Relaxed structures: SrPdSi3

In SrPdSi3, one Si atom in 27 (5-fold site) was replaced by Ge, As or Sn. All runs used one cell of 45 atoms, in which the atoms and the lattice relaxed.

Ge substituting for Si (5-fold site) in SrPdSi3 (I4mm), 1 in 27, relaxed in r2SCAN (doubtful: the k-mesh, or the interpolation on it, may be too coarse):
{"group": "I4mm", "cell": {"a": 12.92, "c": 10.073}, "sites": [["Ge", "2a", 0, 0, 0.3924], ["Pd", "2a", 0, 0, 0.6487], ["Pd", "8c", 0.1674, 0.1674, 0.1419], ["Pd", "8d", 0, 0.3335, 0.6424], ["Si", "4b", 0, 0.5, 0.2568], ["Si", "8c", 0.1667, 0.1667, 0.8939], ["Si", "8d", 0, 0.1672, 0.7586], ["Si", "8d", 0, 0.1736, 0.2546], ["Si", "8d", 0, 0.3341, 0.3942], ["Si", "16e", 0.1665, 0.3334, 0.7573], ["Sr", "2a", 0, 0, 0.0042], ["Sr", "8c", 0.1664, 0.1664, 0.5008], ["Sr", "8d", 0, 0.3339, 0.9995]]}

Ge substituting for Si (5-fold site) in SrPdSi3 (I4mm), 1 in 27, relaxed in PBEsol (doubtful: the k-mesh, or the interpolation on it, may be too coarse):
{"group": "I4mm", "cell": {"a": 12.841, "c": 9.966}, "sites": [["Ge", "2a", 0, 0, 0.3941], ["Pd", "2a", 0, 0, 0.6478], ["Pd", "8c", 0.1673, 0.1673, 0.1416], ["Pd", "8d", 0, 0.3334, 0.6418], ["Si", "4b", 0, 0.5, 0.2567], ["Si", "8c", 0.1667, 0.1667, 0.8958], ["Si", "8d", 0, 0.1672, 0.7583], ["Si", "8d", 0, 0.1727, 0.2544], ["Si", "8d", 0, 0.334, 0.3959], ["Si", "16e", 0.1664, 0.3332, 0.7572], ["Sr", "2a", 0, 0, 0.0026], ["Sr", "8c", 0.1666, 0.1666, 0.4998], ["Sr", "8d", 0, 0.3338, 0.9988]]}

Ge substituting for Si (5-fold site) in SrPdSi3 (I4mm), 1 in 27, relaxed in HSE06 (doubtful: the k-mesh, or the interpolation on it, may be too coarse):
{"group": "I4mm", "cell": {"a": 12.853, "c": 10.113}, "sites": [["Ge", "2a", 0, 0, 0.3929], ["Pd", "2a", 0, 0, 0.648], ["Pd", "8c", 0.1675, 0.1675, 0.1416], ["Pd", "8d", 0, 0.3334, 0.642], ["Si", "4b", 0, 0.5, 0.2569], ["Si", "8c", 0.1667, 0.1667, 0.8949], ["Si", "8d", 0, 0.1672, 0.7586], ["Si", "8d", 0, 0.1734, 0.2547], ["Si", "8d", 0, 0.3342, 0.395], ["Si", "16e", 0.1664, 0.3333, 0.7573], ["Sr", "2a", 0, 0, 0.0036], ["Sr", "8c", 0.1666, 0.1666, 0.5], ["Sr", "8d", 0, 0.3337, 0.999]]}

As substituting for Si (5-fold site) in SrPdSi3 (I4mm), 1 in 27, relaxed in r2SCAN (doubtful: the k-mesh, or the interpolation on it, may be too coarse):
{"group": "I4mm", "cell": {"a": 12.94, "c": 10.045}, "sites": [["As", "2a", 0, 0, 0.6081], ["Pd", "2a", 0, 0, 0.3493], ["Pd", "8c", 0.1668, 0.1668, 0.8568], ["Pd", "8d", 0, 0.3332, 0.3579], ["Si", "4b", 0, 0.5, 0.2441], ["Si", "8c", 0.1668, 0.1668, 0.1049], ["Si", "8d", 0, 0.1677, 0.2406], ["Si", "8d", 0, 0.176, 0.7463], ["Si", "8d", 0, 0.3343, 0.6055], ["Si", "16e", 0.1662, 0.3334, 0.2432], ["Sr", "2a", 0, 0, 0.9956], ["Sr", "8c", 0.1663, 0.1663, 0.4996], ["Sr", "8d", 0, 0.3344, 0.0016]]}

As substituting for Si (5-fold site) in SrPdSi3 (I4mm), 1 in 27, relaxed in PBEsol (doubtful: the k-mesh, or the interpolation on it, may be too coarse):
{"group": "I4mm", "cell": {"a": 12.86, "c": 9.948}, "sites": [["As", "2a", 0, 0, 0.6066], ["Pd", "2a", 0, 0, 0.3512], ["Pd", "8c", 0.1667, 0.1667, 0.8572], ["Pd", "8d", 0, 0.3331, 0.3583], ["Si", "4b", 0, 0.5, 0.2442], ["Si", "8c", 0.1667, 0.1667, 0.1032], ["Si", "8d", 0, 0.1676, 0.241], ["Si", "8d", 0, 0.1747, 0.7461], ["Si", "8d", 0, 0.3342, 0.6038], ["Si", "16e", 0.1662, 0.3332, 0.2432], ["Sr", "2a", 0, 0, 0.9976], ["Sr", "8c", 0.1665, 0.1665, 0.5005], ["Sr", "8d", 0, 0.3343, 0.0022]]}

As substituting for Si (5-fold site) in SrPdSi3 (I4mm), 1 in 27, relaxed in HSE06 (doubtful: the k-mesh, or the interpolation on it, may be too coarse):
{"group": "I4mm", "cell": {"a": 12.876, "c": 10.076}, "sites": [["As", "2a", 0, 0, 0.3918], ["Pd", "2a", 0, 0, 0.6495], ["Pd", "8c", 0.1668, 0.1668, 0.143], ["Pd", "8d", 0, 0.3331, 0.6418], ["Si", "4b", 0, 0.5, 0.256], ["Si", "8c", 0.1668, 0.1668, 0.896], ["Si", "8d", 0, 0.1677, 0.7593], ["Si", "8d", 0, 0.1747, 0.2542], ["Si", "8d", 0, 0.3341, 0.395], ["Si", "16e", 0.1662, 0.3332, 0.757], ["Sr", "2a", 0, 0, 0.003], ["Sr", "8c", 0.1665, 0.1665, 0.4998], ["Sr", "8d", 0, 0.3343, 0.9981]]}

Sn substituting for Si (5-fold site) in SrPdSi3 (I4mm), 1 in 27, relaxed in r2SCAN (doubtful: the k-mesh, or the interpolation on it, may be too coarse):
{"group": "I4mm", "cell": {"a": 12.983, "c": 10.089}, "sites": [["Pd", "2a", 0, 0, 0.3442], ["Pd", "8c", 0.1689, 0.1689, 0.8584], ["Pd", "8d", 0, 0.3341, 0.3566], ["Si", "4b", 0, 0.5, 0.2435], ["Si", "8c", 0.1663, 0.1663, 0.1062], ["Si", "8d", 0, 0.1678, 0.2405], ["Si", "8d", 0, 0.1859, 0.7498], ["Si", "8d", 0, 0.3363, 0.6037], ["Si", "16e", 0.166, 0.3338, 0.7426], ["Sn", "2a", 0, 0, 0.6116], ["Sr", "2a", 0, 0, 0.9905], ["Sr", "8c", 0.1685, 0.1685, 0.4981], ["Sr", "8d", 0, 0.3344, 0.0029]]}

Sn substituting for Si (5-fold site) in SrPdSi3 (I4mm), 1 in 27, relaxed in PBEsol (doubtful: the k-mesh, or the interpolation on it, may be too coarse):
{"group": "I4mm", "cell": {"a": 12.902, "c": 9.985}, "sites": [["Pd", "2a", 0, 0, 0.6556], ["Pd", "8c", 0.1688, 0.1688, 0.1413], ["Pd", "8d", 0, 0.3338, 0.6428], ["Si", "4b", 0, 0.5, 0.2564], ["Si", "8c", 0.1663, 0.1663, 0.8959], ["Si", "8d", 0, 0.1679, 0.7595], ["Si", "8d", 0, 0.1845, 0.2494], ["Si", "8d", 0, 0.3361, 0.3976], ["Si", "16e", 0.166, 0.3333, 0.7574], ["Sn", "2a", 0, 0, 0.3896], ["Sr", "2a", 0, 0, 0.0078], ["Sr", "8c", 0.1685, 0.1685, 0.5006], ["Sr", "8d", 0, 0.3345, 0.9967]]}

Sn substituting for Si (5-fold site) in SrPdSi3 (I4mm), 1 in 27, relaxed in HSE06 (doubtful: the k-mesh, or the interpolation on it, may be too coarse):
{"group": "I4mm", "cell": {"a": 12.916, "c": 10.128}, "sites": [["Pd", "2a", 0, 0, 0.6547], ["Pd", "8c", 0.169, 0.169, 0.1413], ["Pd", "8d", 0, 0.334, 0.6432], ["Si", "4b", 0, 0.5, 0.2568], ["Si", "8c", 0.1662, 0.1662, 0.8948], ["Si", "8d", 0, 0.1676, 0.7595], ["Si", "8d", 0, 0.186, 0.2503], ["Si", "8d", 0, 0.3365, 0.3972], ["Si", "16e", 0.1661, 0.3336, 0.7575], ["Sn", "2a", 0, 0, 0.3884], ["Sr", "2a", 0, 0, 0.0088], ["Sr", "8c", 0.1686, 0.1686, 0.501], ["Sr", "8d", 0, 0.3341, 0.9967]]}
